Relaxed surfaces of SiSTe (P-1)

Miller indices refer to the conventional cell with roughly a = 6.9 Å, b = 6.0 Å, c = 6.0 Å, alpha = 81.3°, beta = 107.9°, gamma = 63.6°. A slab's termination, or an adsorbate's site, needn't be the most stable one. Unless it was free, the lattice is the bulk crystal's, which may come from another functional.

A (001) slab (6 S, 6 Si and 6 Te atoms), relaxed in r2SCAN:
18
Lattice="6.0338 0 0 3.0438 6.0978 0 0 0 28.0724" pbc="T T F"
S 3.046 5.756 7.143
Te 3.02 1.872 8.24
Si 1.408 0 8.724
Si 4.632 0 8.726
Te 6.063 4.22 9.188
S 6.039 0.348 10.309
S 3.828 3.005 12.454
Te 6.847 5.231 13.567
Si 2.425 3.356 14.039
Si 5.236 3.354 14.034
Te 0.814 1.479 14.505
S 3.834 3.705 15.618
S 4.613 0.264 17.764
Te 1.598 2.49 18.884
Si 3.209 0.612 19.349
Si 6.02 0.612 19.346
Te 4.641 4.838 19.832
S 4.616 0.953 20.929

A (10-1) slab (6 S, 6 Si and 6 Te atoms), relaxed in r2SCAN:
18
Lattice="6.0338 0 0 -2.203 6.291 0 0 0 28.2456" pbc="T T F"
Te 3.807 3.556 7.136
S 0.789 1.442 8.443
Si -0.614 2.978 8.967
Si 2.197 2.974 8.967
S 0.794 4.519 9.46
Te 3.809 2.411 10.82
Te 0.761 0.406 12.291
S 1.571 4.56 13.555
Si 0.169 6.08 14.124
Si 2.978 6.076 14.121
S 3.78 1.306 14.691
Te -1.444 5.459 15.954
Te 1.541 3.454 17.426
S 4.557 1.346 18.786
Si -0.069 2.888 19.279
Si 3.154 2.892 19.278
S -1.473 4.424 19.802
Te 1.544 2.31 21.109

A (30-2) slab (12 S, 12 Si and 12 Te atoms), relaxed in r2SCAN:
36
Lattice="6.0338 0 0 2.4147 16.4509 0 0 0 27.9899" pbc="T T F"
Te 2.456 14.754 7.314
Te 4.573 8.913 9.143
Si 4.066 14.806 9.235
Si 6.882 14.802 9.237
S 5.477 16.42 9.175
S 5.471 13.185 9.257
Te 0.695 3.004 10.882
S 1.554 7.307 11.03
Si 2.964 8.923 11.065
Si 6.186 8.93 11.062
S 1.563 10.546 11.07
Te 2.458 14.888 11.173
S 3.712 1.399 12.816
Si 2.307 3.021 12.805
Si 5.121 3.017 12.806
S 3.717 4.638 12.784
Te 4.577 8.971 12.999
Te 5.44 13.466 13.249
Te 0.698 3.077 14.741
Te 1.561 7.571 14.991
S 2.421 11.905 15.206
Si 3.83 13.521 15.185
Si 7.05 13.525 15.184
S 2.426 15.144 15.174
Te 3.679 1.655 16.817
S 4.575 5.996 16.92
Si 3.173 7.62 16.925
Si 5.986 7.612 16.928
S 4.583 9.236 16.96
Te 5.442 13.539 17.107
S 0.666 3.358 18.732
S 0.661 0.122 18.815
Si 2.071 1.737 18.755
Si 5.289 1.741 18.752
Te 1.565 7.63 18.847
Te 3.681 1.789 20.676

A (100) slab (6 S, 6 Si and 6 Te atoms), relaxed in r2SCAN:
18
Lattice="6.0338 0 0 -0.7869 5.987 0 0 0 28.0152" pbc="T T F"
Te 2.228 4.771 7.114
S -0.005 1.241 7.572
Si 0.618 5.985 8.605
Si 3.836 5.983 8.607
S 5.246 4.725 9.625
Te 3.013 1.258 10.077
Te 0.027 1.532 12.542
S 3.042 4.051 12.986
Si 1.639 2.792 14.009
Si 4.449 2.795 14.007
S 3.046 1.536 15.029
Te 0.027 4.055 15.473
Te 3.074 4.329 17.938
S 0.842 0.862 18.39
Si 1.465 5.591 19.408
Si 4.683 5.589 19.41
S 0.059 4.346 20.443
Te 3.86 0.816 20.901
